Relaxed structures from a DFT study of these cases:
- bis(ethylcyclopentadienyl)ruthenium adsorbed on a full inhibitor layer of (dimethylamino)trimethylsilane (bound by SiMe3(NMe2) → SiC5H14N* + ½ H2; 2.0 per nm²) on bare Co(0001)
- the reaction Ru(EtCp)2 → C14H17Ru* + H* (by C-H scission; Ru(EtCp)2 = bis(ethylcyclopentadienyl)ruthenium) at a full inhibitor layer of (dimethylamino)trimethylsilane (bound by SiMe3(NMe2) → SiC5H14N* + ½ H2; 2.0 per nm²) on bare Co(0001)
- the reaction [C5H14NSi]* + Ru(EtCp)2 → EtCp* + [C5H14NSi]Ru(EtCp)* (Ru(EtCp)2 = bis(ethylcyclopentadienyl)ruthenium) at a full inhibitor layer of (dimethylamino)trimethylsilane (bound by SiMe3(NMe2) → SiC5H14N* + ½ H2; 2.0 per nm²) on bare Co(0001)
- bis(ethylcyclopentadienyl)ruthenium adsorbed on a full inhibitor layer of (dimethylamino)trimethylsilane (bound by SiMe3(NMe2) → SiC5H14N* + ½ H2; 2.0 per nm²), less one molecule per cell, on bare Co(0001)
- the reaction Ru(EtCp)2 → Ru(EtCp)* + EtCp* (Ru(EtCp)2 = bis(ethylcyclopentadienyl)ruthenium) at a full inhibitor layer of (dimethylamino)trimethylsilane (bound by SiMe3(NMe2) → SiC5H14N* + ½ H2; 2.0 per nm²), less one molecule per cell, on bare Co(0001)
- the reaction Ru(EtCp)2 → C14H17Ru* + H* (by C-H scission; Ru(EtCp)2 = bis(ethylcyclopentadienyl)ruthenium) at a full inhibitor layer of (dimethylamino)trimethylsilane (bound by SiMe3(NMe2) → SiC5H14N* + ½ H2; 2.0 per nm²), less one molecule per cell, on bare Co(0001)
- the reaction [C5H14NSi]* + Ru(EtCp)2 → EtCp* + [C5H14NSi]Ru(EtCp)* (Ru(EtCp)2 = bis(ethylcyclopentadienyl)ruthenium) at a full inhibitor layer of (dimethylamino)trimethylsilane (bound by SiMe3(NMe2) → SiC5H14N* + ½ H2; 2.0 per nm²), less one molecule per cell, on bare Co(0001)

They can include metastable forms and reference structures, such as a clean host or a free molecule. Learned potentials proposed many of the starting structures, and made any amorphous part.

A slab (C29Co112H60N3RuSi3, net moment 200.5 μB), relaxed in r2SCAN+rVV10 with the first 56 atoms held:
208
Lattice="13.0347 0 0 -6.5174 11.2884 0 0 0 30" pbc="T T F"
Co 3.724 0.537 6
Co 10.242 0.537 6
Co -0.466 1.344 6
Co 6.052 1.344 6
Co 1.862 2.15 6
Co 8.38 2.15 6
Co 4.19 2.957 6
Co 10.707 2.957 6
Co 0 3.763 6
Co 6.517 3.763 6
Co 2.328 4.569 6
Co 8.845 4.569 6
Co -1.862 5.375 6
Co 4.655 5.375 6
Co 0.465 6.182 6
Co 6.983 6.182 6
Co -3.724 6.988 6
Co 2.793 6.988 6
Co -1.397 7.794 6
Co 5.121 7.794 6
Co 0.931 8.601 6
Co 7.448 8.601 6
Co -3.259 9.407 6
Co 3.259 9.407 6
Co -0.931 10.213 6
Co 5.586 10.213 6
Co -5.121 11.02 6
Co 1.397 11.02 6
Co 5.121 0.269 8.001
Co 11.638 0.269 8.001
Co 0.931 1.075 8.001
Co 7.448 1.075 8.001
Co 3.259 1.881 8.001
Co 9.776 1.881 8.001
Co -0.931 2.688 8.001
Co 5.586 2.688 8.001
Co 1.397 3.494 8.001
Co 7.914 3.494 8.001
Co 3.724 4.3 8.001
Co 10.242 4.3 8.001
Co -0.465 5.107 8.001
Co 6.052 5.107 8.001
Co 1.862 5.913 8.001
Co 8.38 5.913 8.001
Co -2.328 6.719 8.001
Co 4.19 6.719 8.001
Co 0 7.526 8.001
Co 6.517 7.526 8.001
Co -4.19 8.332 8.001
Co 2.328 8.332 8.001
Co -1.862 9.138 8.001
Co 4.655 9.138 8.001
Co 0.466 9.945 8.001
Co 6.983 9.945 8.001
Co -3.724 10.751 8.001
Co 2.793 10.751 8.001
Co 10.249 0.552 10.037
Co -0.456 1.349 10.024
Co 1.876 2.155 10.045
Co 6.526 3.766 10.046
Co 2.345 4.571 10.032
Co 6.994 6.185 10.037
Co -1.395 7.799 10.048
Co 0.953 8.609 10.046
Co 7.462 8.602 10.04
Co -5.105 11.022 10.046
Co 1.411 11.024 10.039
Co 3.745 0.544 10.112
Co 6.035 1.328 10.1
Co 8.376 2.156 10.05
Co 4.191 2.96 10.06
Co 10.71 2.975 10.065
Co -0.002 3.792 10.087
Co 8.867 4.569 10.063
Co -1.841 5.377 10.112
Co 4.663 5.401 10.06
Co 0.447 6.165 10.081
Co -3.701 6.99 10.052
Co 2.797 6.996 10.065
Co 5.122 7.815 10.105
Co -3.252 9.43 10.059
Co 3.291 9.408 10.107
Co -0.931 10.247 10.089
Co 5.579 10.192 10.083
Co 11.641 0.266 11.941
Co 0.91 1.078 11.934
Co 1.417 3.493 11.949
Co 1.862 5.884 11.929
Co 8.369 5.911 11.947
Co 0.031 7.562 11.939
Co -4.169 8.344 11.944
Co 2.785 10.801 11.949
Co 7.456 1.089 11.97
Co 3.25 1.899 12.024
Co 9.78 1.898 11.958
Co -0.919 2.664 11.954
Co 5.605 2.726 11.963
Co 7.929 3.498 11.983
Co 3.741 4.316 11.958
Co 6.054 5.117 11.965
Co -2.331 6.718 12.032
Co 4.193 6.737 12.042
Co 6.57 7.523 11.955
Co 2.349 8.334 12.026
Co -1.843 9.121 11.951
Co 0.477 9.96 11.964
Co 7.001 9.952 11.956
Co -3.729 10.756 12.037
Co 10.245 4.299 12.055
Co -0.432 5.096 12.24
Co 5.139 0.266 12.269
Co 4.695 9.152 12.258
C 3.503 0.663 13.745
C -1.949 5.45 13.794
C 3.616 8.061 13.764
H 3.03 1.606 14.086
H 5.28 2.568 14.122
H 3.948 7.066 14.123
H -0.255 7.404 14.104
H 2.559 8.179 14.087
H 2.813 10.482 14.145
H -3.704 11.142 14.059
H -2.597 4.63 14.156
H -2.412 6.385 14.157
H -0.466 1.832 14.333
N -0.57 5.319 14.31
H 7.482 7.629 14.34
H -2.495 8.619 14.285
N 4.446 9.143 14.328
N 4.834 0.504 14.355
H 2.116 3.85 14.628
H 10.992 2.504 14.729
H 6.237 6.423 14.66
H 0.594 9.553 14.699
C -0.044 6.594 14.82
C 3.654 10.281 14.824
C 5.344 1.779 14.886
H 1.037 6.528 14.95
H 4.274 11.177 14.862
C -1.015 2.405 15.09
C 6.749 7.293 15.084
H 6.39 1.685 15.178
H -6.026 10.641 15.156
H 8.067 4.767 15.293
C -2.607 9.054 15.285
H -3.664 9.304 15.41
Si -0.204 4.025 15.495
C 1.65 3.858 15.621
Si 5.612 8.655 15.599
C 0.301 10.044 15.634
Si -1.497 10.512 15.596
H 4.75 2.117 15.743
H 0.929 10.932 15.745
H -0.514 6.873 15.772
H 3.226 10.076 15.815
H -1.033 1.81 16.01
H 7.298 6.956 15.972
H -2.36 8.28 16.02
H 1.898 2.916 16.118
C 7.738 4.151 16.118
C 6.601 10.168 16.057
H 2.103 4.667 16.199
H 9.498 2.826 16.485
H 5.65 4.871 16.489
H 0.519 9.369 16.468
H 6.011 10.91 16.598
C 8.489 3.11 16.74
C 6.457 4.2 16.746
H 3.704 7.485 16.676
H -5.596 9.879 16.699
H -1.994 4.805 17.022
C 4.57 8.048 17.039
C -0.927 4.581 17.13
H 3.534 0.418 17.199
C -2.006 11.219 17.257
H 5.228 0.657 17.642
H -0.433 5.459 17.552
H 5.15 7.368 17.665
H 4.198 8.856 17.674
H 10.033 0.926 17.808
C 7.681 2.501 17.755
C 6.421 3.187 17.754
H -0.844 3.771 17.86
H -3.426 7.022 17.957
H -2.088 10.408 17.987
H 7.627 0.413 18.132
Ru 7.968 4.608 18.258
H 5.583 2.96 18.398
C 8.048 1.316 18.594
C 9.104 6.425 18.701
C 9.55 1.132 18.767
H 7.069 7.349 18.783
C 7.754 6.594 19.139
H 10.002 2.036 19.182
H -2.362 4.961 19.338
H 4.84 5.355 19.254
H 9.768 0.295 19.432
C 9.666 5.333 19.43
H 7.564 1.41 19.571
H 4.964 6.952 19.991
C 7.468 5.603 20.134
C 4.945 5.882 20.205
C 8.66 4.83 20.308
H 4.059 5.685 20.81
C 6.209 5.439 20.928
H 8.773 4.006 20.998
H 6.122 4.388 21.22
H 6.308 6.006 21.862

A slab (C29Co112H60N3RuSi3, net moment 200.5 μB), relaxed in r2SCAN+rVV10 with the first 56 atoms held:
208
Lattice="13.0347 0 0 -6.5174 11.2884 0 0 0 30" pbc="T T F"
Co 3.724 0.537 6
Co 10.242 0.537 6
Co -0.466 1.344 6
Co 6.052 1.344 6
Co 1.862 2.15 6
Co 8.38 2.15 6
Co 4.19 2.957 6
Co 10.707 2.957 6
Co 0 3.763 6
Co 6.517 3.763 6
Co 2.328 4.569 6
Co 8.845 4.569 6
Co -1.862 5.375 6
Co 4.655 5.375 6
Co 0.465 6.182 6
Co 6.983 6.182 6
Co -3.724 6.988 6
Co 2.793 6.988 6
Co -1.397 7.794 6
Co 5.121 7.794 6
Co 0.931 8.601 6
Co 7.448 8.601 6
Co -3.259 9.407 6
Co 3.259 9.407 6
Co -0.931 10.213 6
Co 5.586 10.213 6
Co -5.121 11.02 6
Co 1.397 11.02 6
Co 5.121 0.269 8.001
Co 11.638 0.269 8.001
Co 0.931 1.075 8.001
Co 7.448 1.075 8.001
Co 3.259 1.881 8.001
Co 9.776 1.881 8.001
Co -0.931 2.688 8.001
Co 5.586 2.688 8.001
Co 1.397 3.494 8.001
Co 7.914 3.494 8.001
Co 3.724 4.3 8.001
Co 10.242 4.3 8.001
Co -0.465 5.107 8.001
Co 6.052 5.107 8.001
Co 1.862 5.913 8.001
Co 8.38 5.913 8.001
Co -2.328 6.719 8.001
Co 4.19 6.719 8.001
Co 0 7.526 8.001
Co 6.517 7.526 8.001
Co -4.19 8.332 8.001
Co 2.328 8.332 8.001
Co -1.862 9.138 8.001
Co 4.655 9.138 8.001
Co 0.466 9.945 8.001
Co 6.983 9.945 8.001
Co -3.724 10.751 8.001
Co 2.793 10.751 8.001
Co 10.248 0.55 10.037
Co -0.458 1.348 10.024
Co 1.874 2.155 10.044
Co 8.375 2.154 10.049
Co 6.525 3.765 10.043
Co 2.344 4.571 10.031
Co 6.993 6.184 10.036
Co -3.7 6.989 10.05
Co -1.396 7.798 10.049
Co 0.952 8.607 10.047
Co 7.461 8.601 10.04
Co -5.106 11.023 10.044
Co 1.41 11.022 10.038
Co 3.745 0.544 10.108
Co 6.034 1.326 10.098
Co 4.19 2.96 10.057
Co 10.708 2.973 10.064
Co -0.004 3.792 10.087
Co 8.866 4.568 10.061
Co -1.843 5.376 10.111
Co 4.661 5.401 10.058
Co 0.445 6.163 10.082
Co 2.796 6.995 10.065
Co 5.122 7.814 10.106
Co -3.252 9.43 10.058
Co 3.289 9.406 10.109
Co -0.932 10.246 10.089
Co 5.577 10.19 10.084
Co 11.64 0.264 11.943
Co 0.91 1.078 11.932
Co 1.413 3.494 11.95
Co 1.861 5.884 11.93
Co 8.372 5.909 11.942
Co 0.029 7.559 11.94
Co -4.165 8.345 11.941
Co 7.455 1.087 11.967
Co 3.25 1.9 12.02
Co 9.778 1.895 11.957
Co -0.921 2.662 11.954
Co 5.605 2.723 11.96
Co 7.929 3.497 11.981
Co 3.74 4.317 11.956
Co 6.054 5.114 11.96
Co -2.329 6.714 12.035
Co 4.193 6.738 12.04
Co 6.571 7.522 11.956
Co 2.346 8.332 12.03
Co -1.842 9.121 11.953
Co 0.475 9.959 11.965
Co 7.002 9.952 11.953
Co -3.727 10.758 12.034
Co 2.784 10.799 11.95
Co 10.248 4.296 12.055
Co -0.435 5.096 12.245
Co 5.138 0.265 12.273
Co 4.688 9.152 12.266
C 3.512 0.679 13.745
C -1.959 5.433 13.807
C 3.613 8.054 13.771
H 3.052 1.634 14.071
H 5.295 2.574 14.117
H 3.95 7.06 14.126
H -0.283 7.393 14.129
H 2.554 8.16 14.09
H -3.706 11.174 14.071
H -2.603 4.608 14.161
H -2.426 6.363 14.174
H 7.486 7.763 14.244
H 2.788 10.465 14.161
H -0.455 1.804 14.323
N -0.581 5.307 14.327
H -2.463 8.61 14.3
N 4.43 9.139 14.347
N 4.841 0.512 14.357
H 6.276 6.509 14.52
H 2.12 3.814 14.553
H 11.008 2.491 14.71
H 0.586 9.594 14.74
C -0.066 6.584 14.843
C 3.625 10.265 14.846
C 5.367 1.783 14.88
H 4.236 11.166 14.895
H 1.016 6.527 14.971
C 6.785 7.359 14.987
C -1.002 2.384 15.077
H 8.022 4.76 15.071
H 6.418 1.681 15.152
H -6.1 10.708 15.162
C -2.633 9.076 15.277
H -3.692 9.338 15.328
Si -0.179 3.998 15.485
C 1.677 3.839 15.556
Si 5.627 8.662 15.592
Si -1.522 10.528 15.609
H 4.791 2.126 15.747
C 0.271 10.047 15.687
H -0.539 6.853 15.797
H 7.372 6.969 15.825
H 3.191 10.048 15.832
C 7.7 4.203 15.94
H 0.904 10.922 15.856
H -1.031 1.793 15.999
H -2.444 8.323 16.05
H 1.942 2.907 16.065
H 2.143 4.66 16.108
C 6.573 10.199 16.063
H 9.445 2.871 16.348
H 5.634 4.983 16.314
H 0.457 9.333 16.496
C 8.449 3.192 16.611
C 6.436 4.316 16.592
H 5.971 10.904 16.639
H 3.911 7.257 16.707
H -5.593 9.931 16.671
C 4.652 7.987 17.048
H -1.917 4.622 17.14
H 3.448 0.409 17.164
C -0.831 4.49 17.169
C -2.074 11.251 17.25
H 5.124 0.726 17.63
H -0.383 5.4 17.574
H 4.123 8.764 17.606
H 9.955 1.008 17.74
C 7.656 2.663 17.681
C 6.409 3.37 17.664
H -2.869 6.74 17.669
H 5.317 7.467 17.742
H -0.625 3.68 17.875
Ru 7.997 4.797 18.037
H 7.68 7.719 18.014
H -2.138 10.454 17.997
H 7.55 0.61 18.21
H 5.581 3.203 18.338
C -3.589 6.4 18.397
C 8.023 1.527 18.585
C 8.128 6.914 18.577
C 9.525 1.299 18.703
H 10.029 2.212 19.029
H 9.746 0.505 19.417
C 9.642 5.36 19.356
H -2.493 4.777 19.482
H 7.59 1.703 19.575
C 7.512 6.189 19.643
H 6.511 6.345 20.013
C 8.449 5.221 20.134
H 6.344 3.497 20.7
H 8.849 3.381 21.1
C 8.269 4.289 21.291
C 6.818 3.929 21.582
H 6.242 4.81 21.871
H 8.714 4.748 22.183
H 6.752 3.209 22.399

A slab (C29Co112H60N3RuSi3, net moment 200.7 μB), relaxed in r2SCAN+rVV10 with the first 56 atoms held:
208
Lattice="13.0347 0 0 -6.5174 11.2884 0 0 0 30" pbc="T T F"
Co 3.724 0.537 6
Co 10.242 0.537 6
Co -0.466 1.344 6
Co 6.052 1.344 6
Co 1.862 2.15 6
Co 8.38 2.15 6
Co 4.19 2.957 6
Co 10.707 2.957 6
Co 0 3.763 6
Co 6.517 3.763 6
Co 2.328 4.569 6
Co 8.845 4.569 6
Co -1.862 5.375 6
Co 4.655 5.375 6
Co 0.465 6.182 6
Co 6.983 6.182 6
Co -3.724 6.988 6
Co 2.793 6.988 6
Co -1.397 7.794 6
Co 5.121 7.794 6
Co 0.931 8.601 6
Co 7.448 8.601 6
Co -3.259 9.407 6
Co 3.259 9.407 6
Co -0.931 10.213 6
Co 5.586 10.213 6
Co -5.121 11.02 6
Co 1.397 11.02 6
Co 5.121 0.269 8.001
Co 11.638 0.269 8.001
Co 0.931 1.075 8.001
Co 7.448 1.075 8.001
Co 3.259 1.881 8.001
Co 9.776 1.881 8.001
Co -0.931 2.688 8.001
Co 5.586 2.688 8.001
Co 1.397 3.494 8.001
Co 7.914 3.494 8.001
Co 3.724 4.3 8.001
Co 10.242 4.3 8.001
Co -0.465 5.107 8.001
Co 6.052 5.107 8.001
Co 1.862 5.913 8.001
Co 8.38 5.913 8.001
Co -2.328 6.719 8.001
Co 4.19 6.719 8.001
Co 0 7.526 8.001
Co 6.517 7.526 8.001
Co -4.19 8.332 8.001
Co 2.328 8.332 8.001
Co -1.862 9.138 8.001
Co 4.655 9.138 8.001
Co 0.466 9.945 8.001
Co 6.983 9.945 8.001
Co -3.724 10.751 8.001
Co 2.793 10.751 8.001
Co -0.459 1.338 10.022
Co 4.663 5.392 10.045
Co 6.984 6.184 10.033
Co -3.715 6.987 10.019
Co -1.382 7.803 10.028
Co 7.453 8.606 10.031
Co -3.248 9.423 10.046
Co -5.105 11.024 10.038
Co 1.41 11.031 10.028
Co 3.746 0.54 10.093
Co 10.236 0.569 10.056
Co 6.029 1.329 10.101
Co 1.877 2.167 10.054
Co 8.371 2.177 10.114
Co 4.195 2.959 10.052
Co 10.703 2.967 10.075
Co 0.012 3.766 10.069
Co 6.542 3.759 10.066
Co 2.335 4.583 10.071
Co 8.843 4.55 10.115
Co -1.859 5.361 10.062
Co 0.473 6.184 10.071
Co 2.785 6.978 10.094
Co 5.111 7.81 10.091
Co 0.952 8.61 10.052
Co 3.281 9.402 10.098
Co -0.928 10.245 10.089
Co 5.569 10.192 10.074
Co 11.641 0.266 11.944
Co 0.91 1.079 11.932
Co -0.929 2.654 11.931
Co 3.76 4.316 11.942
Co 8.387 5.952 11.936
Co -2.329 6.73 11.928
Co 6.565 7.528 11.935
Co -4.17 8.358 11.927
Co 7.001 9.959 11.939
Co 2.781 10.791 11.943
Co 7.446 1.071 11.964
Co 3.26 1.889 12.001
Co 9.776 1.903 12.045
Co 5.62 2.732 11.988
Co 1.427 3.484 12.011
Co -0.486 5.12 12.012
Co 6.061 5.129 11.977
Co 4.181 6.726 12.021
Co 0.007 7.564 11.952
Co 2.343 8.312 12.027
Co -1.843 9.117 11.95
Co 0.486 9.947 11.962
Co -3.723 10.749 12.009
Co 10.249 4.306 12.06
Co 1.814 5.847 12.093
Co 5.146 0.254 12.24
Co 4.683 9.147 12.208
Co 7.953 3.526 12.295
H 6.429 3.865 13.069
C 3.55 0.58 13.704
H -0.397 4.725 13.745
C 0.75 4.819 13.668
C 3.655 7.987 13.753
C 9.164 3.497 13.93
H 1.082 3.758 13.851
H 3.089 1.545 14
H 7.389 7.465 13.978
H -3.668 11.083 14.044
H 5.154 2.519 14.127
H 4.041 7.001 14.075
H 2.836 10.389 14.115
H 0.405 7.458 14.196
H 2.628 8.068 14.153
N 4.87 0.439 14.332
H -3.168 5.622 14.31
H -1.962 8.385 14.301
N 4.488 9.088 14.269
C 9.954 4.568 14.544
H -5.336 10.03 14.476
H 9.085 1.354 14.603
C 9.529 2.333 14.731
H 6.226 6.334 14.679
N 1.165 5.59 14.814
C 3.685 10.196 14.79
H 4.29 11.098 14.833
C 5.336 1.725 14.862
H 4.192 4.604 14.922
C 6.797 7.241 14.883
H 0.787 9.723 14.9
H 6.406 1.707 15.068
C 0.345 6.756 15.051
H -3.409 9.016 15.09
H -0.715 6.495 15.163
C -2.331 8.884 15.206
H 6.556 11.149 15.183
C 7.03 10.179 15.332
H 2.215 2.419 15.448
Si 5.847 8.745 15.384
C -2.214 4.042 15.559
Si -1.447 10.47 15.593
C 10.557 2.643 15.69
H 7.54 7.007 15.653
H 4.773 2 15.764
H 3.268 9.969 15.78
C 0.384 10.216 15.79
H 0.559 2.79 15.902
C 3.868 4.934 15.915
H 0.677 7.29 15.94
H 0.91 11.166 15.911
H 12.095 1.241 16.048
H -2.172 8.202 16.05
H -1.498 4.609 16.139
Si 2.028 4.801 16.121
H 4.215 5.958 16.061
C 1.602 2.98 16.156
Ru 8.815 3.762 16.247
H -5.4 10.223 16.244
H 6.325 5.335 16.496
C 11.257 1.681 16.599
H 4.364 4.308 16.661
H 0.606 9.596 16.664
H 10.58 0.852 16.827
H 3.32 0.247 17.011
H 6.142 2.715 17.041
C 7.024 4.765 17.077
H 4.207 7.953 17.108
C 5.122 8.55 17.106
H 1.794 2.568 17.151
C -2.193 11.135 17.184
C 6.933 3.375 17.354
H 4.925 0.633 17.646
H 4.887 9.518 17.556
H -0.649 3.164 17.733
C 8.204 5.263 17.702
C 1.545 5.614 17.737
H 8.555 6.284 17.694
H 1.871 6.656 17.792
H 5.841 8.047 17.759
C -1.244 2.266 17.902
H 0.466 5.592 17.912
H -2.284 10.323 17.911
H 7.862 0.874 18.043
C 8.05 2.982 18.15
H -0.604 1.54 18.409
C 8.835 4.164 18.367
H 10.98 2.534 18.575
H 2.027 5.082 18.562
C 8.225 1.625 18.751
H 9.283 1.412 18.915
H 9.743 4.224 18.947
H 6.399 1.676 19.928
C 7.465 1.489 20.074
H 7.58 0.487 20.492
H 7.829 2.21 20.807

A slab (C29Co112H60N3RuSi3, net moment 200.7 μB), relaxed in r2SCAN+rVV10 with the first 56 atoms held:
208
Lattice="13.0347 0 0 -6.5174 11.2884 0 0 0 30" pbc="T T F"
Co 3.724 0.537 6
Co 10.242 0.537 6
Co -0.466 1.344 6
Co 6.052 1.344 6
Co 1.862 2.15 6
Co 8.38 2.15 6
Co 4.19 2.957 6
Co 10.707 2.957 6
Co 0 3.763 6
Co 6.517 3.763 6
Co 2.328 4.569 6
Co 8.845 4.569 6
Co -1.862 5.375 6
Co 4.655 5.375 6
Co 0.465 6.182 6
Co 6.983 6.182 6
Co -3.724 6.988 6
Co 2.793 6.988 6
Co -1.397 7.794 6
Co 5.121 7.794 6
Co 0.931 8.601 6
Co 7.448 8.601 6
Co -3.259 9.407 6
Co 3.259 9.407 6
Co -0.931 10.213 6
Co 5.586 10.213 6
Co -5.121 11.02 6
Co 1.397 11.02 6
Co 5.121 0.269 8.001
Co 11.638 0.269 8.001
Co 0.931 1.075 8.001
Co 7.448 1.075 8.001
Co 3.259 1.881 8.001
Co 9.776 1.881 8.001
Co -0.931 2.688 8.001
Co 5.586 2.688 8.001
Co 1.397 3.494 8.001
Co 7.914 3.494 8.001
Co 3.724 4.3 8.001
Co 10.242 4.3 8.001
Co -0.465 5.107 8.001
Co 6.052 5.107 8.001
Co 1.862 5.913 8.001
Co 8.38 5.913 8.001
Co -2.328 6.719 8.001
Co 4.19 6.719 8.001
Co 0 7.526 8.001
Co 6.517 7.526 8.001
Co -4.19 8.332 8.001
Co 2.328 8.332 8.001
Co -1.862 9.138 8.001
Co 4.655 9.138 8.001
Co 0.466 9.945 8.001
Co 6.983 9.945 8.001
Co -3.724 10.751 8.001
Co 2.793 10.751 8.001
Co -0.46 1.339 10.02
Co 1.872 2.167 10.05
Co 4.664 5.386 10.041
Co 6.987 6.183 10.037
Co -3.712 6.991 10.025
Co -1.381 7.805 10.028
Co 0.957 8.606 10.048
Co 7.452 8.602 10.036
Co -3.249 9.423 10.048
Co -5.107 11.021 10.038
Co 1.414 11.023 10.024
Co 3.747 0.544 10.086
Co 10.237 0.57 10.052
Co 6.037 1.328 10.076
Co 8.375 2.176 10.098
Co 4.189 2.964 10.051
Co 10.704 2.971 10.071
Co 0.01 3.771 10.065
Co 6.542 3.765 10.065
Co 2.335 4.584 10.084
Co 8.845 4.557 10.107
Co -1.856 5.367 10.062
Co 0.479 6.182 10.076
Co 2.791 6.973 10.112
Co 5.109 7.801 10.101
Co 3.286 9.4 10.097
Co -0.927 10.242 10.085
Co 5.572 10.186 10.079
Co 11.642 0.265 11.937
Co 0.908 1.082 11.927
Co 7.443 1.073 11.945
Co -0.928 2.662 11.927
Co 5.627 2.713 11.943
Co 8.367 5.956 11.94
Co -2.329 6.736 11.933
Co 6.566 7.54 11.947
Co -4.171 8.354 11.939
Co 2.785 10.793 11.934
Co 3.247 1.899 11.996
Co 9.784 1.908 12.037
Co 1.419 3.495 12.001
Co 3.766 4.302 11.981
Co 10.245 4.324 12.049
Co -0.483 5.12 12.02
Co 6.07 5.114 11.989
Co 0.011 7.57 11.95
Co 2.354 8.314 12.03
Co -1.845 9.124 11.953
Co 0.486 9.953 11.955
Co 7.003 9.956 11.951
Co -3.716 10.758 11.999
Co 1.804 5.847 12.12
Co 4.181 6.726 12.074
Co 5.139 0.256 12.22
Co 7.943 3.517 12.218
Co 4.679 9.136 12.233
H 4.689 5.31 13.038
C 3.543 0.64 13.696
C 0.728 4.859 13.725
H -0.414 4.753 13.776
C 3.645 8.078 13.81
C 9.116 3.5 13.853
H 1.077 3.823 13.936
H 3.057 1.586 14.009
H 5.11 2.617 14.013
H 0.427 7.557 14.13
H 2.839 10.491 14.087
H -3.638 11.127 14.06
H 6.475 6.807 14.215
H 4.001 7.109 14.178
H 2.603 8.189 14.16
N 4.887 0.529 14.286
H 9.616 5.669 14.315
H -1.907 8.493 14.316
N 4.472 9.18 14.316
H -5.253 9.9 14.286
H 9.265 1.333 14.436
C 9.82 4.62 14.494
C 9.633 2.339 14.582
C 5.405 1.832 14.729
H 6.493 1.825 14.785
N 1.12 5.688 14.841
C 3.678 10.314 14.779
H -6.34 11.191 14.761
H 4.297 11.208 14.795
H 0.799 9.854 14.943
C 0.316 6.877 14.999
H -0.752 6.638 15.076
H -3.36 9.095 15.111
C -5.913 10.243 15.093
C 6.597 7.236 15.219
C -2.279 8.992 15.218
H 2.946 3.101 15.306
H 7.675 7.283 15.397
Si 5.858 8.923 15.423
C 10.657 2.715 15.522
C -2.275 4.138 15.463
H 4.228 5.546 15.631
Si -1.436 10.604 15.586
H 4.977 2.125 15.696
H -0.769 1.357 15.786
H 1.321 2.646 15.82
H 3.246 10.137 15.773
C 0.395 10.374 15.817
H 7.449 0.034 15.909
H 6.165 6.53 15.926
H 0.619 7.437 15.886
H -5.304 10.424 15.986
C 2.196 3.24 16.089
Ru 8.794 3.596 16.145
H -1.606 4.746 16.056
H -2.097 8.324 16.069
H 5.963 4.305 16.239
Si 1.915 5.072 16.275
C 11.469 1.807 16.391
C 3.595 5.843 16.47
H 3.53 6.932 16.47
H 10.835 0.98 16.722
H 0.611 9.777 16.708
H 3.235 0.315 16.898
C 6.782 4.037 16.887
H 6.632 1.802 17.025
H 2.613 2.837 17.017
C -2.265 11.275 17.132
C 5.29 9.152 17.201
C 7.141 2.714 17.284
H -0.181 3.206 17.296
H 4.083 5.532 17.398
H 7.728 6.009 17.401
H 5.116 10.205 17.437
C 7.72 4.935 17.489
H 4.39 8.593 17.462
H 4.769 0.824 17.603
C -0.94 2.488 17.598
H -0.149 5.432 17.695
C 0.931 5.538 17.808
H 6.09 8.8 17.86
H -2.344 10.477 17.876
C 8.294 2.772 18.12
H 1.135 6.574 18.09
H 8.855 0.725 18.168
H -0.457 1.756 18.25
H -1.69 3.028 18.176
C 8.651 4.154 18.24
H 1.238 4.911 18.651
C 8.869 1.593 18.837
H 9.482 4.542 18.812
H 9.914 1.775 19.095
H 7.033 1.053 19.865
C 8.076 1.271 20.106
H 8.495 0.404 20.621
H 8.087 2.116 20.795
